Relaxed structures: CsKCa2P2

In CsKCa2P2, every P atom was replaced by As or Sb. Each began in the structure of CsKCa2P2, and the atoms and the lattice relaxed within its symmetry.

CsKCa2As2 (Pmmm), held on the lattice of CsKCa2P2, relaxed in PBEsol (VASP):
{"group": "Pmmm", "cell": {"a": 3.978, "b": 6.386, "c": 8.221}, "sites": [["As", "1a", 0, 0, 0], ["As", "1c", 0, 0, 0.5], ["Ca", "2s", 0.5, 0, 0.2472], ["Cs", "1h", 0.5, 0.5, 0.5], ["K", "1e", 0, 0.5, 0]]}
